Relaxed structures from a DFT study of a free-standing 0.78 nm thick (001) film of MoSi2 (I4/mmm); 6 atomic layers, both faces Si-terminated and cut 1.29 Å above the next Mo layer, with 9.7 O atoms/nm² adsorbed in an ordered layer on the top face

They can include metastable forms, forms that only their symmetry keeps from distorting, and reference structures, such as a clean host or a free molecule. Many lattices were held, and may come from another functional.

A film (2 Mo, 1 O and 4 Si atoms), relaxed in PBEsol:
7
Lattice="3.2033 0 0 0 3.2033 0 0 0 21.5" pbc="T T F"
Si 1.605 1.592 7.598
Mo 0.003 3.193 8.797
Si 1.605 1.603 10.094
Si 0.004 3.152 11.429
Mo 1.606 1.581 12.613
Si 0.006 2.503 14.294
O 0.009 0.84 15.049

A film (2 Mo, 1 O and 4 Si atoms), relaxed in r2SCAN:
7
Lattice="3.2033 0 0 0 3.2033 0 0 0 21.5" pbc="T T F"
Si 1.681 1.372 7.409
Mo 0.08 2.972 8.597
Si 1.681 1.354 9.897
Si 0.08 3.006 11.234
Mo 1.681 1.376 12.426
Si 0.08 0.566 14.185
O 0.08 2.216 14.916
